Relaxed surfaces of NaSr2Th2Os6Si6 (I4/mmm)

Miller indices refer to the conventional cell with roughly a = 4.2 Å, c = 39.7 Å. A slab's termination, or an adsorbate's site, needn't be the most stable one. Unless it was free, the lattice is the bulk crystal's, which may come from another functional.

A (001) slab (1 Na, 6 Os, 6 Si, 2 Sr and 2 Th atoms), relaxed in r2SCAN with the first 9 atoms held:
17
Lattice="4.2358 0 0 0 4.2358 0 0 0 32.8816" pbc="T T F"
Th 2.118 2.118 12.744
Si 0 0 14.031
Os 2.118 0 15.177
Os 0 2.118 15.177
Si 2.118 2.118 16.323
Th 0 0 17.61
Si 2.118 2.118 18.907
Os 2.118 0 20.017
Os 0 2.118 20.017
Sr 0 0 7.838
Si 2.118 2.118 9.197
Os 2.118 0 10.331
Os 0 2.118 10.331
Si 0 0 11.436
Si 0 0 21.123
Sr 2.118 2.118 22.552
Na 0 0 25.333

A (103) slab (3 Na, 18 Os, 18 Si, 6 Sr and 6 Th atoms), relaxed in r2SCAN with the first 21 atoms held:
51
Lattice="4.2358 0 0 -2.1179 20.7844 0 0 0 29.3431" pbc="T T F"
Os 2.118 3.518 12.184
Th 2.118 11.09 12.391
Th 0 5.809 12.919
Os 0 13.382 13.126
Sr 2.118 0.464 13.428
Si 2.118 14.443 13.467
Os 2.118 8.126 13.663
Si 0 9.218 14.014
Os 0 2.87 14.2
Si 2.118 3.927 14.54
Na 2.118 18.195 14.672
Si 0 11.677 14.803
Os 2.118 12.734 15.143
Si 2.118 6.387 15.329
Os 0 7.479 15.68
Si 0 1.162 15.876
Sr 0 15.14 15.915
Os 2.118 2.223 16.217
Th 2.118 9.796 16.424
Th 0 4.514 16.952
Os 0 12.087 17.159
Si 0 4.547 7.734
Os 2.118 5.378 8.352
Th 0 7.439 8.754
Sr 2.118 2.272 9.107
Os 2.118 9.355 9.761
Si 0 10.457 9.917
Os 0 4.362 10.182
Na 2.118 19.775 10.493
Si 2.118 5.33 10.667
Si 0 12.887 10.72
Os 2.118 13.842 11.205
Si 2.118 7.657 11.369
Sr 0 16.167 11.456
Os 0 8.743 11.68
Si 0 2.491 11.773
Si 2.118 13.114 17.57
Os 2.118 6.862 17.663
Sr 0 20.222 17.887
Si 0 7.948 17.974
Os 0 1.762 18.138
Si 2.118 2.718 18.623
Si 0 10.275 18.676
Na 2.118 16.614 18.85
Os 2.118 11.243 19.161
Si 2.118 5.147 19.426
Os 0 6.25 19.582
Sr 0 13.333 20.236
Th 2.118 8.166 20.59
Os 0 10.227 20.991
Si 2.118 11.058 21.609

A (103) slab (5 Na, 30 Os, 30 Si, 10 Sr and 10 Th atoms), relaxed in r2SCAN with the first 21 atoms held:
85
Lattice="4.2358 0 0 -2.1179 20.7844 0 0 0 37.4092" pbc="T T F"
Os 2.118 2.223 16.217
Th 2.118 9.796 16.424
Th 0 4.514 16.952
Os 0 12.087 17.159
Si 2.118 13.148 17.5
Sr 0 19.954 17.461
Os 2.118 6.831 17.696
Si 0 7.923 18.047
Os 0 1.576 18.233
Si 2.118 2.633 18.573
Na 2.118 16.9 18.705
Si 0 10.383 18.837
Os 2.118 11.44 19.176
Si 2.118 5.092 19.362
Os 0 6.184 19.713
Sr 0 13.846 19.948
Si 2.118 20.651 19.909
Os 2.118 0.928 20.25
Th 2.118 8.501 20.457
Th 0 3.22 20.986
Os 0 10.792 21.192
Si 0 4.546 7.759
Os 2.118 5.39 8.386
Th 0 7.424 8.773
Sr 2.118 2.277 9.099
Os 2.118 9.293 9.795
Si 0 10.399 9.886
Os 0 4.381 10.202
Na 2.118 19.716 10.452
Si 2.118 5.333 10.706
Si 0 12.84 10.668
Os 2.118 13.773 11.157
Sr 0 16.044 11.273
Si 2.118 7.652 11.464
Si 0 2.478 11.748
Os 0 8.73 11.734
Os 2.118 3.483 12.166
Th 2.118 11.066 12.267
Th 0 5.798 12.971
Os 0 13.329 13.109
Sr 2.118 0.477 13.366
Si 2.118 14.403 13.411
Os 2.118 8.178 13.764
Si 0 9.25 14.07
Os 0 2.865 14.164
Na 2.118 17.977 14.245
Si 2.118 3.907 14.523
Si 0 11.672 14.805
Os 2.118 12.735 15.132
Si 2.118 6.381 15.346
Os 0 7.47 15.698
Si 0 1.182 15.866
Sr 0 15.123 15.871
Si 2.118 11.833 21.543
Sr 0 18.677 21.538
Os 2.118 5.545 21.711
Si 0 6.635 22.063
Os 0 0.28 22.277
Si 2.118 1.343 22.604
Si 0 9.109 22.886
Os 2.118 10.15 23.246
Na 2.118 15.823 23.165
Si 2.118 3.765 23.339
Os 0 4.837 23.645
Sr 0 12.538 24.044
Si 2.118 19.396 23.999
Os 0 20.47 24.3
Th 2.118 7.217 24.438
Th 0 1.949 25.142
Os 0 9.532 25.243
Os 2.118 4.285 25.675
Si 2.118 10.537 25.661
Si 0 5.363 25.945
Sr 0 17.755 26.136
Os 2.118 20.026 26.252
Si 2.118 0.175 26.741
Si 0 7.683 26.703
Na 2.118 14.084 26.957
Os 2.118 8.635 27.207
Si 2.118 2.616 27.523
Os 0 3.722 27.614
Sr 0 10.738 28.311
Th 2.118 5.591 28.637
Os 0 7.625 29.023
Si 2.118 8.469 29.65

A (118) slab (5 Na, 30 Os, 30 Si, 10 Sr and 10 Th atoms), relaxed in r2SCAN with the first 31 atoms held:
85
Lattice="5.9903 0 0 2.9952 23.1335 0 0 0 27.9095" pbc="T T F"
Th 5.99 12.097 11.632
Sr 5.99 0.611 11.681
Os 1.498 3.548 11.709
Os 4.493 3.548 11.709
Th 5.99 6.383 11.674
Os 1.498 9.24 11.653
Os 4.493 9.24 11.653
Si 2.995 7.484 12.341
Si 2.995 13.206 12.304
Si 2.995 1.82 12.413
Na 2.995 20.031 12.934
Si 5.99 9.445 13.528
Si 5.99 15.109 13.456
Si 5.99 3.723 13.565
Th 2.995 4.832 14.236
Os 1.498 7.689 14.216
Os 4.493 7.689 14.216
Th 2.995 10.546 14.195
Os 4.493 13.38 14.16
Os 7.488 13.38 14.16
Sr 2.995 16.318 14.187
Sr 5.99 22.193 14.244
Os 1.498 1.997 14.271
Os 4.493 1.997 14.271
Si 5.99 5.933 14.903
Si 5.99 11.655 14.866
Si 5.99 0.268 14.975
Na 5.99 18.48 15.497
Si 2.995 13.558 16.018
Si 2.995 2.171 16.127
Si 2.995 7.894 16.09
Na 5.99 0.12 7.842
Si 5.99 17.824 8.284
Si 5.99 12.514 8.443
Si 5.99 6.951 8.511
Sr 2.995 19.205 8.7
Sr 2.995 2.553 8.935
Th 2.995 13.594 9.13
Os 4.328 16.356 9.072
Os 7.653 16.356 9.073
Th 2.995 8.027 9.168
Os 1.513 10.887 9.204
Os 4.478 10.887 9.204
Os 1.485 5.317 9.291
Os 4.505 5.317 9.292
Si 5.99 14.72 9.679
Si 5.99 3.523 9.836
Si 5.99 9.12 9.76
Na 5.991 21.64 9.924
Si 2.995 11.004 11.03
Si 2.995 16.7 11.013
Si 2.995 5.311 11.095
Sr 5.991 17.863 11.533
Os 4.509 14.899 11.577
Os 7.472 14.899 11.577
Os 4.499 11.824 16.739
Os 7.482 11.824 16.739
Os 1.487 6.161 16.78
Os 4.503 6.161 16.78
Th 5.99 9.011 16.795
Sr 5.991 14.729 16.814
Os 1.478 0.488 16.86
Os 4.512 0.488 16.86
Th 5.99 3.304 16.858
Sr 2.995 20.668 16.909
Si 2.995 4.396 17.402
Si 2.995 10.069 17.358
Si 5.99 21.828 17.43
Na 2.995 16.98 18.239
Si 5.99 11.848 18.611
Si 5.99 6.27 18.685
Si 5.99 0.666 18.761
Os 1.514 4.498 19.236
Os 4.476 4.498 19.236
Os 1.488 10.069 19.171
Os 4.502 10.069 19.171
Th 2.995 1.782 19.307
Th 2.995 7.36 19.258
Os 4.651 22.16 19.367
Os 7.329 22.16 19.366
Sr 2.995 12.827 19.5
Sr 5.99 19.317 19.744
Si 5.99 2.875 20.014
Si 5.99 8.435 19.952
Si 2.995 20.694 20.17

A (101) slab (3 Na, 18 Os, 18 Si, 6 Sr and 6 Th atoms), relaxed in r2SCAN with the first 17 atoms held:
51
Lattice="4.2358 0 0 -2.1179 19.9024 0 0 0 27.7173" pbc="T T F"
Sr 2.118 1.837 12.022
Os 0 4.35 12.291
Si 2.118 5.454 12.409
Si 2.118 8.023 12.684
Os 0 9.162 12.806
Th 2.118 11.582 13.065
Os 0 13.975 13.321
Si 2.118 15.083 13.439
Na 2.118 19.001 13.859
Si 0 3.016 14.278
Os 2.118 4.125 14.397
Th 0 6.518 14.653
Os 2.118 8.937 14.912
Si 0 10.077 15.034
Si 0 12.646 15.309
Os 2.118 13.749 15.427
Sr 0 16.262 15.696
Sr 2.118 2.974 7.465
Os 0 5.059 8.23
Si 2.118 6.112 8.152
Si 2.118 8.693 8.39
Os 0 9.735 8.737
Th 2.118 11.941 8.667
Si 2.118 15.028 8.939
Os 0 13.994 9.112
Na 2.118 19.498 9.131
Si 0 3.566 10.04
Os 2.118 4.654 10.196
Th 0 7.087 10.31
Os 2.118 9.441 10.747
Si 0 10.556 10.915
Si 0 12.978 11.194
Os 2.118 14.066 11.194
Sr 0 16.516 11.164
Os 0 4.034 16.523
Si 2.118 5.121 16.523
Sr 2.118 1.583 16.554
Si 2.118 7.544 16.802
Os 0 8.658 16.971
Th 2.118 11.013 17.407
Os 0 13.445 17.521
Si 2.118 14.533 17.678
Os 2.118 4.105 18.605
Na 2.118 18.504 18.586
Si 0 3.071 18.778
Os 2.118 8.364 18.981
Th 0 6.159 19.05
Si 0 9.406 19.327
Os 2.118 13.04 19.487
Si 0 11.988 19.565
Sr 0 15.125 20.253

A (213) slab (6 Na, 36 Os, 36 Si, 12 Sr and 12 Th atoms), relaxed in r2SCAN with the first 38 atoms held:
102
Lattice="9.4716 0 0 -0.9472 19.9924 0 0 0 26.6246" pbc="T T F"
Os 5.683 15.527 11.218
Th 7.577 8.193 11.314
Th 0.947 13.145 11.56
Os 2.841 5.811 11.656
Si 7.577 4.708 11.815
Sr 3.789 18.163 11.797
Os 5.683 10.737 11.906
Si 0.947 9.602 12.069
Os 8.524 15.662 12.156
Si 3.789 14.563 12.313
Na 7.577 0.808 12.375
Si 0.947 7.045 12.436
Os 5.683 5.946 12.594
Si 3.789 12.006 12.681
Os 8.524 10.871 12.844
Si 6.63 16.9 12.935
Sr 0.947 3.444 12.953
Os 1.894 15.797 13.093
Th 3.789 8.463 13.189
Th 6.63 13.414 13.435
Os 8.524 6.08 13.531
Si 3.789 4.977 13.69
Sr 0 18.433 13.672
Os 1.894 11.006 13.781
Si 6.63 9.871 13.944
Os 4.736 15.931 14.031
Na 3.789 1.077 14.25
Si 0 14.832 14.189
Si 6.63 7.314 14.311
Os 1.894 6.215 14.469
Si 0 12.275 14.556
Os 4.736 11.14 14.719
Sr 6.63 3.714 14.828
Si 2.841 17.169 14.81
Os 7.577 16.066 14.968
Th 0 8.732 15.064
Th 2.841 13.684 15.31
Os 4.736 6.35 15.407
Na 5.63 7.674 7.574
Sr 1.855 16.974 7.872
Si 5.547 4.409 8.062
Os 1.23 5.711 8.129
Th 8.324 12.535 8.096
Si 8.362 9.098 8.448
Os 4.048 10.363 8.382
Sr 8.585 3.442 8.53
Os 6.857 14.979 8.564
Si 8.537 6.643 8.672
Si 1.749 13.908 8.658
Os 3.695 5.464 8.923
Si 1.965 11.451 8.888
Si 4.784 16.066 9.033
Os 6.55 10.395 9.115
Th 1.95 8.03 9.319
Os -0.084 15.14 9.383
Th 4.719 12.888 9.591
Os 6.643 5.614 9.738
Sr 7.511 17.794 9.781
Si 1.86 4.41 9.99
Os 0.027 10.512 9.978
Os 2.875 15.327 10.22
Na 1.719 0.726 10.272
Si 4.72 9.289 10.308
Si 4.739 6.804 10.57
Si 7.551 14.199 10.605
Os -0.008 5.737 10.706
Si 7.565 11.733 10.865
Sr 4.764 3.192 10.986
Os 2.823 10.602 10.986
Si 0.949 16.603 11.024
Si -0.002 5.274 15.601
Os 7.596 11.276 15.639
Sr 5.654 18.685 15.638
Si 2.853 10.144 15.76
Os 0.956 16.14 15.919
Si 2.867 7.678 16.02
Si 5.679 15.073 16.054
Si 5.699 12.588 16.316
Na 0.175 1.159 16.352
Os 7.544 6.55 16.404
Os 0.921 11.365 16.647
Si 8.559 17.467 16.635
Sr 2.908 4.084 16.843
Os 3.776 16.263 16.887
Th 5.7 8.989 17.034
Os 1.031 6.737 17.242
Th 8.468 13.847 17.306
Os 3.868 11.482 17.509
Si 5.635 5.811 17.592
Si 8.454 10.426 17.736
Os 6.723 16.413 17.701
Si 8.669 7.969 17.967
Si 1.882 15.234 17.952
Os 3.561 6.898 18.06
Sr 1.834 18.435 18.095
Os 6.371 11.514 18.242
Si 2.057 12.779 18.177
Th 2.094 9.342 18.528
Os -0.282 16.166 18.496
Si 4.871 17.468 18.563
Sr 8.564 4.903 18.752
Na 4.788 14.203 19.05

A (100) slab (5 Na, 30 Os, 30 Si, 10 Sr and 10 Th atoms), relaxed in r2SCAN:
85
Lattice="4.2358 0 0 0 39.5788 0 0 0 24.0916" pbc="T T F"
Na 0 0 7.295
Sr 0 16.642 7.481
Sr 0 22.936 7.481
Si 0 4.445 7.585
Th 0 7.534 7.622
Th 0 32.045 7.622
Si 0 35.134 7.585
Si 0 10.76 7.713
Si 0 13.376 7.746
Si 0 26.203 7.746
Si 0 28.819 7.713
Os 2.118 5.455 7.887
Os 2.118 14.425 7.933
Os 2.118 25.154 7.933
Os 2.118 34.124 7.887
Os 2.118 9.668 7.96
Os 2.118 29.911 7.96
Na 2.118 19.789 9.516
Sr 2.118 2.683 9.612
Sr 2.118 36.895 9.612
Th 2.118 12.157 9.777
Th 2.118 27.421 9.777
Os 0 5.107 9.938
Os 0 14.559 9.942
Si 2.118 15.681 9.913
Si 2.118 23.898 9.913
Os 0 25.02 9.942
Os 0 34.472 9.938
Os 0 9.76 9.98
Os 0 29.819 9.98
Si 2.118 6.173 10.088
Si 2.118 8.645 10.058
Si 2.118 30.934 10.058
Si 2.118 33.405 10.088
Na 0 0 12.046
Si 0 3.797 12.046
Os 2.118 4.863 12.046
Th 0 7.368 12.046
Os 2.118 9.92 12.046
Si 0 11.005 12.046
Si 0 13.474 12.046
Os 2.118 14.607 12.046
Sr 0 17.147 12.046
Sr 0 22.432 12.046
Os 2.118 24.972 12.046
Si 0 26.105 12.046
Si 0 28.573 12.046
Os 2.118 29.659 12.046
Th 0 32.211 12.046
Os 2.118 34.715 12.046
Si 0 35.782 12.046
Si 2.118 6.173 14.004
Si 2.118 8.645 14.033
Si 2.118 30.934 14.033
Si 2.118 33.405 14.004
Os 0 9.76 14.111
Os 0 14.559 14.15
Os 0 25.02 14.15
Os 0 29.819 14.111
Os 0 5.107 14.153
Si 2.118 15.681 14.179
Si 2.118 23.898 14.179
Os 0 34.472 14.153
Th 2.118 12.157 14.315
Th 2.118 27.421 14.315
Sr 2.118 2.683 14.48
Sr 2.118 36.895 14.48
Na 2.118 19.789 14.576
Os 2.118 9.668 16.132
Os 2.118 29.911 16.132
Os 2.118 5.455 16.205
Os 2.118 14.425 16.159
Os 2.118 25.154 16.159
Os 2.118 34.124 16.205
Si 0 13.376 16.346
Si 0 26.203 16.346
Si 0 10.76 16.379
Si 0 28.819 16.379
Si 0 4.445 16.507
Th 0 7.534 16.47
Th 0 32.045 16.47
Si 0 35.134 16.507
Sr 0 16.642 16.611
Sr 0 22.936 16.611
Na 0 0 16.796

A (105) slab (3 Na, 18 Os, 18 Si, 6 Sr and 6 Th atoms), relaxed in r2SCAN with the first 30 atoms held:
51
Lattice="4.2358 0 0 -2.1179 22.4446 0 0 0 30.5755" pbc="T T F"
Os 2.118 2.458 12.071
Si 0 12.013 12.379
Os 0 7.725 12.487
Sr 0 21.676 12.746
Os 2.118 12.992 12.903
Th 0 4.58 13.206
Na 2.118 18.448 13.42
Th 2.118 9.87 13.635
Os 0 1.459 13.938
Sr 0 15.22 14.095
Os 2.118 6.726 14.354
Si 2.118 2.438 14.462
Os 0 11.992 14.77
Si 0 7.736 14.895
Si 2.118 12.975 15.296
Si 2.118 21.922 15.279
Si 2.118 4.716 15.681
Os 2.118 0.46 15.805
Si 0 10.014 16.114
Os 0 5.726 16.221
Sr 0 19.677 16.48
Os 2.118 10.993 16.638
Th 0 2.582 16.941
Na 2.118 16.449 17.155
Th 2.118 7.872 17.369
Os 2.118 21.905 17.673
Sr 0 13.221 17.83
Os 2.118 4.727 18.089
Si 2.118 0.439 18.196
Os 0 9.994 18.505
Si 0 4.288 7.891
Os 2.118 4.992 8.643
Sr 2.118 1.768 8.842
Th 0 6.972 9.404
Na 2.118 20.593 9.57
Os 0 3.651 10.251
Os 2.118 8.684 10.744
Si 2.118 4.521 10.908
Si 0 9.752 11.089
Si 0 1.534 11.492
Si 2.118 6.701 12.006
Si 0 5.748 18.567
Si 2.118 10.92 19.094
Si 2.118 2.698 19.489
Si 0 7.92 19.663
Os 0 3.768 19.831
Os 2.118 8.786 20.315
Th 2.118 5.47 21.172
Sr 0 10.561 21.749
Os 0 7.44 21.928
Si 2.118 8.145 22.698

A (102) slab (5 Na, 30 Os, 30 Si, 10 Sr and 10 Th atoms), relaxed in r2SCAN with the first 37 atoms held:
85
Lattice="4.2358 0 0 0 40.4753 0 0 0 26.9878" pbc="T T F"
Os 0 8.346 11.423
Os 0 28.583 11.423
Na 0 38.702 11.423
Si 2.118 29.704 11.663
Th 2.118 10.725 11.932
Sr 0 20.936 11.952
Si 0 2.08 12.248
Si 2.118 32.231 12.204
Os 0 13.078 12.436
Os 0 33.316 12.436
Os 2.118 3.17 12.481
Os 2.118 23.407 12.481
Si 2.118 14.168 12.669
Si 0 24.493 12.713
Th 0 5.523 12.985
Sr 2.118 35.787 12.965
Si 0 27.019 13.254
Os 2.118 7.902 13.494
Na 2.118 18.021 13.494
Os 2.118 28.14 13.494
Si 0 9.023 13.734
Sr 2.118 0.255 14.023
Th 0 30.519 14.003
Si 0 11.55 14.275
Si 2.118 21.874 14.319
Os 2.118 12.635 14.507
Os 2.118 32.873 14.507
Os 0 2.726 14.552
Os 0 22.964 14.552
Si 0 33.963 14.74
Si 2.118 3.812 14.784
Sr 0 15.106 15.036
Th 2.118 25.317 15.056
Si 2.118 6.338 15.325
Os 0 7.459 15.565
Os 0 27.697 15.565
Na 0 37.816 15.565
Sr 0 22.578 7.494
Si 0 3.706 7.992
Os 2.118 4.609 8.496
Os 2.118 24.533 8.508
Si 0 25.593 8.514
Th 0 6.71 8.68
Na 2.118 19.285 9.006
Si 0 28.145 8.999
Os 2.118 29.142 9.436
Os 2.118 8.73 9.46
Si 0 9.858 9.498
Sr 2.118 1.591 9.644
Th 0 31.449 9.746
Si 0 12.355 10.083
Si 2.118 22.855 10.151
Os 2.118 33.549 10.34
Os 0 3.799 10.431
Os 0 23.939 10.426
Si 0 34.581 10.357
Os 2.118 13.355 10.474
Sr 0 15.711 10.521
Si 2.118 4.824 10.8
Th 2.118 26.326 10.779
Si 2.118 7.221 11.25
Si 2.118 28.821 15.738
Th 2.118 9.716 16.209
Si 2.118 31.218 16.188
Sr 0 20.332 16.467
Os 2.118 22.687 16.514
Si 0 1.462 16.63
Os 2.118 2.493 16.648
Os 0 12.103 16.562
Os 0 32.243 16.557
Si 2.118 13.187 16.836
Si 0 23.687 16.904
Th 0 4.594 17.242
Sr 2.118 34.452 17.343
Si 0 26.185 17.49
Os 2.118 27.312 17.528
Os 2.118 6.901 17.552
Si 0 7.897 17.989
Na 2.118 16.757 17.982
Th 0 29.333 18.308
Si 0 10.449 18.474
Os 2.118 11.51 18.479
Os 2.118 31.433 18.491
Si 0 32.337 18.996
Sr 0 13.465 19.494

A (219) slab (6 Na, 36 Os, 36 Si, 12 Sr and 12 Th atoms), relaxed in r2SCAN with the first 36 atoms held:
102
Lattice="9.4716 0 0 -2.8415 21.5473 0 0 0 26.0215" pbc="T T F"
Si -0.947 12.906 11.29
Si 1.894 15.386 11.252
Os 2.841 19.528 11.531
Th 4.736 16.943 11.613
Os 6.63 14.333 11.706
Os 0.947 9.139 11.881
Sr 2.841 6.443 12.011
Si -1.894 18.508 11.97
Si 0.947 20.926 11.96
Na 0 3.747 12.141
Sr 6.63 1.051 12.271
Si 5.683 8.115 12.322
Si -0.947 10.533 12.312
Os 5.683 19.903 12.401
Os 0 14.708 12.576
Th 1.894 12.099 12.669
Os 3.789 9.514 12.751
Si 4.736 13.655 13.029
Si -1.894 16.136 12.992
Os -0.947 20.277 13.271
Os 2.841 15.083 13.446
Th 0.947 17.692 13.353
Os 6.63 9.888 13.621
Si 0 0.128 13.7
Si 3.789 19.258 13.71
Sr -0.947 7.193 13.75
Na 5.683 4.497 13.881
Sr 2.841 1.8 14.011
Si 1.894 8.865 14.062
Si 4.736 11.283 14.051
Os 1.894 20.652 14.141
Os 5.683 15.458 14.316
Th 7.577 12.848 14.408
Os 0 10.263 14.491
Si 3.789 16.885 14.732
Si 0.947 14.405 14.769
Si 6.594 11.405 7.875
Sr 0.97 5.256 8.222
Th 2.814 15.28 8.337
Os 1.069 17.763 8.287
Os 4.802 12.824 8.376
Si -0.904 19.075 8.446
Na 7.582 2.076 8.636
Os -0.601 8.042 8.555
Si 5.648 16.914 8.556
Sr 1.917 20.717 8.579
Si 6.642 9.084 8.828
Si 3.704 6.721 8.881
Os 3.786 18.177 9.073
Th -0.069 10.607 9.212
Os 7.607 13.119 9.171
Os 1.839 8.013 9.374
Si 2.833 12.202 9.516
Si 5.755 14.619 9.495
Sr 6.676 5.952 9.711
Th -0.837 16.14 9.669
Os 6.645 18.669 9.749
Na 3.911 3.125 10.032
Os 0.923 13.567 9.964
Os 4.731 8.407 10.118
Si 4.749 20.105 10.183
Sr 0.991 0.203 10.45
Si 1.91 17.678 10.42
Si 2.854 9.826 10.542
Si -0.022 7.296 10.71
Os 0.005 19.097 10.67
Os 3.796 14.014 10.846
Th 5.658 11.405 10.871
Os 7.571 8.792 11.026
Os 4.742 20.999 14.995
Os -0.955 15.777 15.176
Th 6.655 18.386 15.15
Si 5.705 0.947 15.311
Os 2.837 10.694 15.352
Si -0.012 19.965 15.479
Sr 4.692 8.041 15.572
Si 0.931 12.113 15.602
Si 7.564 9.686 15.838
Os -1.889 21.384 15.903
Na 1.772 5.118 15.99
Os 1.918 16.224 16.058
Sr 8.479 2.291 16.31
Os 5.668 11.122 16.272
Th 3.678 13.651 16.353
Si 6.558 15.172 16.527
Si 0.008 17.589 16.506
Os 3.844 0.231 16.647
Th 2.911 19.184 16.809
Os -0.945 11.614 16.948
Os 4.706 16.672 16.851
Si 1.979 1.523 17.14
Si 5.671 20.706 17.194
Na 7.572 6.168 17.385
Sr 0.924 9.074 17.442
Os 6.284 0.202 17.467
Si 6.665 12.877 17.466
Si 3.745 10.716 17.575
Os -1.961 16.967 17.645
Os 1.772 12.028 17.734
Th 0.028 14.51 17.685
Sr 4.713 2.987 17.799
Si 5.719 18.386 18.146
